Relaxed structures from a DFT study of Cl at the coherent interface of Ir(111) with Ru(0001)

They can include metastable forms and reference structures, such as a clean host or a free molecule. Learned potentials proposed many of the starting structures, and made any amorphous part.

A slab (ClIr71Ru48), relaxed in r2SCAN with the first 24 atoms held:
120
Lattice="8.1561 4.7089 0 -8.1561 4.7089 0 0 0 32.53" pbc="T T F"
Ru -1.365 2.354 12.793
Ru 1.354 2.354 12.793
Ru 4.073 2.354 12.793
Ru -5.443 4.709 12.793
Ru -2.724 4.709 12.793
Ru -0.005 4.709 12.793
Ru 2.713 4.709 12.793
Ru 5.432 4.709 12.793
Ru 8.151 4.709 12.793
Ru -1.365 7.063 12.793
Ru 1.354 7.063 12.793
Ru 4.073 7.063 12.793
Ir -0.005 1.57 14.965
Ir 2.713 1.569 14.965
Ir -4.083 3.924 14.965
Ir -1.365 3.924 14.965
Ir 1.354 3.924 14.965
Ir 4.073 3.924 14.965
Ir 6.791 3.924 14.965
Ir -2.724 6.278 14.965
Ir -0.005 6.278 14.965
Ir 2.713 6.278 14.965
Ir 5.432 6.278 14.965
Ir 1.354 8.633 14.965
Cl -1.365 2.354 4.576
Ru -0.001 1.565 6.486
Ru 2.729 1.576 6.507
Ru -4.128 3.947 6.511
Ru -1.367 3.929 6.486
Ru 1.395 3.947 6.511
Ru 4.067 3.904 6.507
Ru -2.74 6.289 6.506
Ru 0.008 6.289 6.507
Ru 2.694 6.283 6.507
Ru 5.424 6.273 6.485
Ru -1.367 8.582 6.511
Ru 1.356 8.613 6.507
Ru 1.356 2.35 8.54
Ru 4.071 2.353 8.547
Ru -5.441 4.707 8.546
Ru -2.723 4.712 8.54
Ru -0.008 4.712 8.54
Ru 2.71 4.706 8.546
Ru 5.426 4.707 8.539
Ru 8.154 4.707 8.54
Ru -1.366 7.065 8.546
Ru 1.353 7.062 8.547
Ru 4.069 7.058 8.539
Ru -1.367 2.353 8.565
Ru -0.007 1.567 10.672
Ru 2.705 1.569 10.675
Ru -4.085 3.922 10.679
Ru -1.367 3.923 10.672
Ru 1.351 3.922 10.679
Ru 4.074 3.927 10.675
Ru 6.789 3.923 10.679
Ru -2.725 6.272 10.675
Ru -0.01 6.271 10.675
Ru 2.717 6.278 10.675
Ru 5.428 6.276 10.672
Ru 1.348 8.635 10.675
Ir -1.364 0.788 17.21
Ir 1.357 0.785 17.215
Ir -2.722 3.14 17.21
Ir -0.006 3.14 17.211
Ir 2.714 3.141 17.216
Ir 5.432 3.142 17.215
Ir -4.081 5.495 17.215
Ir -1.364 5.498 17.215
Ir 1.354 5.495 17.216
Ir 4.072 5.494 17.215
Ir 2.715 7.849 17.215
Ir -0.004 7.852 17.215
Ir -0.003 0.005 19.427
Ir -4.08 2.358 19.427
Ir -1.363 2.358 19.436
Ir 1.355 2.358 19.427
Ir 4.075 2.358 19.426
Ir -5.436 4.709 19.441
Ir -2.72 4.712 19.427
Ir -0.004 4.711 19.427
Ir 2.711 4.71 19.441
Ir 5.435 4.714 19.427
Ir -1.363 7.073 19.441
Ir 1.356 7.067 19.426
Ir -2.719 1.576 21.655
Ir -0.007 1.576 21.657
Ir 2.713 1.579 21.659
Ir -4.083 3.929 21.652
Ir -1.363 3.925 21.657
Ir 1.357 3.929 21.652
Ir 4.08 3.928 21.66
Ir 6.793 3.927 21.652
Ir -2.725 6.279 21.66
Ir 0 6.279 21.659
Ir 2.717 6.288 21.66
Ir 1.351 8.637 21.66
Ir -1.363 0.825 23.9
Ir 1.334 0.803 23.866
Ir -2.692 3.127 23.9
Ir -0.033 3.127 23.9
Ir -5.44 3.158 23.853
Ir 2.714 3.156 23.852
Ir -4.092 5.492 23.852
Ir -1.363 5.474 23.866
Ir 1.365 5.492 23.852
Ir 4.096 5.511 23.866
Ir -2.71 7.847 23.853
Ir -0.015 7.848 23.852
Ir -4.1 2.366 26.004
Ir 1.375 2.366 26.004
Ir 4.075 2.361 26.033
Ir -5.442 4.715 26.033
Ir -2.735 4.726 26.004
Ir 0.011 4.727 26.004
Ir 2.718 4.715 26.031
Ir 5.431 4.696 26.004
Ir -1.363 7.067 26.033
Ir 1.358 7.069 26.033
Ir 0.001 9.406 26.004
